Relaxed structures: P-3m1 HfSe2(0001) on R-3m Ba3V2O8(0001)

7 cells of HfSe2(0001) on 3 of Ba3V2O8(0001), with [5-4-10] along [10-10]; the film is strained by +0.3% and +0.3% in the plane and +0.0% along its normal. The learned potential PET-MAD placed the film on the substrate, for up to three pairs of terminations. DFT then relaxed up to 6 Å on each side of the interface, with the rest of the substrate held and the rest of the film rigid, and the same atoms of each slab alone.

The interface (27 Ba, 28 Hf, 72 O, 56 Se and 18 V atoms), relaxed in r2SCAN+rVV10:
201
Lattice="0 9.9606 0 -8.6261 -4.9803 0 0 0 57.6" pbc="T T F"
Ba -5.745 -0.002 6.715
Ba -8.62 4.979 6.715
Ba -2.87 4.979 6.715
O -7.123 -2.504 7.177
O -2.897 0.064 7.164
O -7.234 2.442 7.174
O -1.483 2.442 7.174
O -4.248 2.477 7.177
O -5.773 5.044 7.164
O -0.022 5.044 7.164
O -4.359 7.423 7.174
O -1.373 7.457 7.177
V -2.875 1.658 7.765
V -5.75 6.638 7.765
V 0.001 6.638 7.765
O -5.752 -0.006 9.181
O -2.876 4.974 9.181
O -0.001 9.954 9.181
Ba -8.625 -1.654 9.255
Ba -2.874 -1.654 9.255
Ba -5.75 3.327 9.255
O -8.625 1.642 9.477
O -2.874 1.642 9.477
O -5.749 6.622 9.477
V -5.751 0 10.892
V 0 0 10.892
V -2.876 4.98 10.892
O -7.15 -0.808 11.459
O -4.352 -0.808 11.459
O -1.399 -0.808 11.459
O -5.751 1.616 11.459
O 0 1.615 11.459
O -7.227 4.173 11.459
O -4.274 4.173 11.459
O -1.476 4.173 11.459
O -2.875 6.596 11.459
Ba -5.751 -3.32 12.033
Ba -2.875 1.66 12.033
Ba 0 6.64 12.033
Ba -2.875 -1.66 13.665
Ba -5.751 3.32 13.665
Ba 0 3.32 13.665
O -7.227 -4.173 14.239
O -5.751 -1.615 14.239
O -7.15 0.808 14.239
O -4.352 0.808 14.239
O -1.399 0.808 14.239
O -2.875 3.365 14.239
O -4.274 5.788 14.239
O -1.476 5.788 14.239
O 0 8.345 14.239
V -5.751 0 14.822
V 0 0 14.822
V -2.875 4.98 14.822
O -2.875 -1.66 16.267
O -5.751 3.32 16.267
O 0 3.32 16.267
Ba -5.751 -3.32 16.396
Ba -2.875 1.66 16.396
Ba 0 6.64 16.396
O -5.751 0 16.526
O 0 0 16.526
O -2.875 4.98 16.526
V -2.875 -1.66 17.971
V -5.751 3.32 17.971
V 0 3.32 17.971
O -7.227 -2.468 18.554
O -4.274 -2.468 18.554
O -2.875 -0.045 18.554
O -7.15 2.512 18.554
O -4.352 2.512 18.554
O -1.399 2.512 18.554
O -5.751 4.936 18.554
O 0 4.936 18.554
O -1.476 7.493 18.554
Ba -5.751 0 19.128
Ba 0 0 19.128
Ba -2.875 4.98 19.128
Ba -5.751 -3.32 20.76
Ba -2.875 1.66 20.76
Ba 0 6.64 20.76
O -7.227 -0.852 21.334
O -4.274 -0.852 21.334
O -1.476 -0.852 21.334
O -5.751 1.705 21.334
O 0 1.705 21.334
O -7.15 4.128 21.334
O -4.352 4.128 21.334
O -1.399 4.128 21.334
O -2.875 6.685 21.334
V -2.875 -1.66 21.906
V -5.751 3.32 21.907
V 0 3.32 21.89
O -2.966 1.612 23.351
O -8.622 1.759 23.351
O -5.666 6.583 23.351
Ba -5.71 0.027 23.536
Ba -8.624 4.934 23.536
Ba -2.917 5.004 23.536
O -2.876 -1.661 23.616
O -5.751 3.319 23.618
O 0 3.319 23.592
V -8.625 1.682 25.06
V -2.894 1.65 25.06
V -5.732 6.629 25.06
O -7.176 -4.043 25.627
O -5.657 -1.724 25.624
O -7.287 0.787 25.626
O -1.54 0.782 25.626
O -2.788 3.257 25.624
O -1.429 5.924 25.626
O -4.301 0.939 25.714
O -8.538 3.257 25.712
O -4.412 5.766 25.714
Ba 0 3.321 26.016
Ba -2.876 -1.659 26.107
Ba -5.751 3.32 26.114
Se -4.951 -0.954 29.171
Se -1.239 -0.214 29.171
Se -7.42 1.888 29.168
Se -3.682 2.602 29.168
Se -6.168 5.482 29.167
Se -2.454 6.161 29.172
Se -0.007 3.324 29.297
Hf -2.88 -1.657 30.718
Hf -5.351 1.192 30.711
Hf -7.803 4.039 30.71
Hf -4.112 4.74 30.712
Hf -6.55 -2.375 30.781
Hf -1.669 1.88 30.783
Hf -0.423 5.486 30.783
Se -8.216 -3.812 32.301
Se -6.971 -0.221 32.301
Se -3.312 0.463 32.297
Se -5.755 3.323 32.27
Se -2.077 4.041 32.302
Se -4.5 6.869 32.296
Se -0.827 7.618 32.297
Se -4.934 -0.946 35.388
Se -1.237 -0.235 35.388
Se -7.399 1.9 35.388
Se -3.702 2.611 35.388
Se -0.005 3.322 35.388
Se -6.166 5.457 35.388
Se -2.469 6.168 35.388
Hf -6.577 -2.369 36.939
Hf -2.88 -1.657 36.939
Hf -5.345 1.189 36.939
Hf -1.648 1.9 36.939
Hf -7.809 4.035 36.939
Hf -4.112 4.746 36.939
Hf -0.415 5.457 36.939
Se -8.22 -3.792 38.49
Se -6.987 -0.234 38.49
Se -3.29 0.477 38.49
Se -5.755 3.323 38.49
Se -2.058 4.035 38.49
Se -4.523 6.88 38.49
Se -0.826 7.592 38.49
Se -4.934 -0.946 41.58
Se -1.237 -0.235 41.58
Se -7.399 1.9 41.58
Se -3.702 2.611 41.58
Se -0.005 3.322 41.58
Se -6.166 5.457 41.58
Se -2.469 6.168 41.58
Hf -6.577 -2.369 43.13
Hf -2.88 -1.657 43.13
Hf -5.345 1.189 43.13
Hf -1.648 1.9 43.13
Hf -7.809 4.035 43.13
Hf -4.112 4.746 43.13
Hf -0.415 5.457 43.13
Se -8.22 -3.792 44.681
Se -6.987 -0.234 44.681
Se -3.29 0.477 44.681
Se -5.755 3.323 44.681
Se -2.058 4.035 44.681
Se -4.523 6.88 44.681
Se -0.826 7.592 44.681
Se -4.933 -0.942 47.775
Se -1.236 -0.23 47.775
Se -7.398 1.904 47.775
Se -3.701 2.616 47.775
Se -0.004 3.327 47.775
Se -6.165 5.462 47.775
Se -2.468 6.173 47.775
Hf -6.567 -2.366 49.322
Hf -2.871 -1.654 49.322
Hf -5.335 1.192 49.322
Hf -1.638 1.903 49.322
Hf -7.8 4.038 49.322
Hf -4.103 4.749 49.322
Hf -0.406 5.461 49.322
Se -8.218 -3.789 50.872
Se -6.986 -0.232 50.872
Se -3.289 0.479 50.872
Se -5.754 3.325 50.872
Se -2.057 4.037 50.872
Se -4.521 6.883 50.872
Se -0.824 7.594 50.872

The strained slab of P-3m1 HfSe2(0001) alone (28 Hf and 56 Se atoms), relaxed in r2SCAN+rVV10:
84
Lattice="0 9.9606 0 -8.6261 -4.9803 0 0 0 35.84" pbc="T T F"
Se -4.934 -0.944 7.077
Se -1.238 -0.233 7.077
Se -7.4 1.903 7.076
Se -3.702 2.614 7.077
Se -0.005 3.325 7.076
Se -6.167 5.458 7.077
Se -2.471 6.172 7.078
Hf -6.576 -2.372 8.625
Hf -2.88 -1.661 8.629
Hf -5.344 1.186 8.625
Hf -1.647 1.895 8.625
Hf -7.809 4.031 8.627
Hf -4.112 4.743 8.628
Hf -0.416 5.453 8.626
Se -8.222 -3.787 10.172
Se -6.99 -0.231 10.172
Se -3.293 0.482 10.173
Se -5.758 3.327 10.173
Se -2.06 4.037 10.174
Se -4.525 6.883 10.174
Se -0.828 7.596 10.174
Se -4.933 -0.945 13.28
Se -1.236 -0.234 13.28
Se -7.397 1.901 13.28
Se -3.7 2.612 13.28
Se -0.003 3.324 13.28
Se -6.165 5.458 13.28
Se -2.468 6.169 13.28
Hf -6.575 -2.368 14.831
Hf -2.878 -1.656 14.831
Hf -5.343 1.19 14.831
Hf -1.646 1.901 14.831
Hf -7.808 4.036 14.831
Hf -4.111 4.747 14.831
Hf -0.414 5.459 14.831
Se -8.218 -3.791 16.382
Se -6.986 -0.233 16.382
Se -3.289 0.478 16.382
Se -5.753 3.324 16.382
Se -2.057 4.036 16.382
Se -4.521 6.882 16.382
Se -0.824 7.593 16.382
Se -4.933 -0.945 19.472
Se -1.236 -0.234 19.472
Se -7.397 1.901 19.472
Se -3.7 2.612 19.472
Se -0.003 3.324 19.472
Se -6.165 5.458 19.472
Se -2.468 6.169 19.472
Hf -6.575 -2.368 21.023
Hf -2.878 -1.656 21.023
Hf -5.343 1.19 21.023
Hf -1.646 1.901 21.023
Hf -7.808 4.036 21.023
Hf -4.111 4.747 21.023
Hf -0.414 5.459 21.023
Se -8.218 -3.791 22.574
Se -6.986 -0.233 22.574
Se -3.289 0.478 22.574
Se -5.753 3.324 22.574
Se -2.057 4.036 22.574
Se -4.521 6.882 22.574
Se -0.824 7.593 22.574
Se -4.931 -0.94 25.668
Se -1.234 -0.229 25.668
Se -7.396 1.906 25.668
Se -3.699 2.617 25.668
Se -0.002 3.329 25.668
Se -6.164 5.463 25.668
Se -2.467 6.174 25.668
Hf -6.566 -2.364 27.215
Hf -2.869 -1.653 27.215
Hf -5.334 1.193 27.215
Hf -1.637 1.904 27.215
Hf -7.798 4.039 27.215
Hf -4.101 4.75 27.215
Hf -0.405 5.462 27.215
Se -8.217 -3.788 28.764
Se -6.984 -0.231 28.764
Se -3.288 0.481 28.764
Se -5.752 3.326 28.764
Se -2.055 4.038 28.764
Se -4.52 6.884 28.764
Se -0.823 7.595 28.764
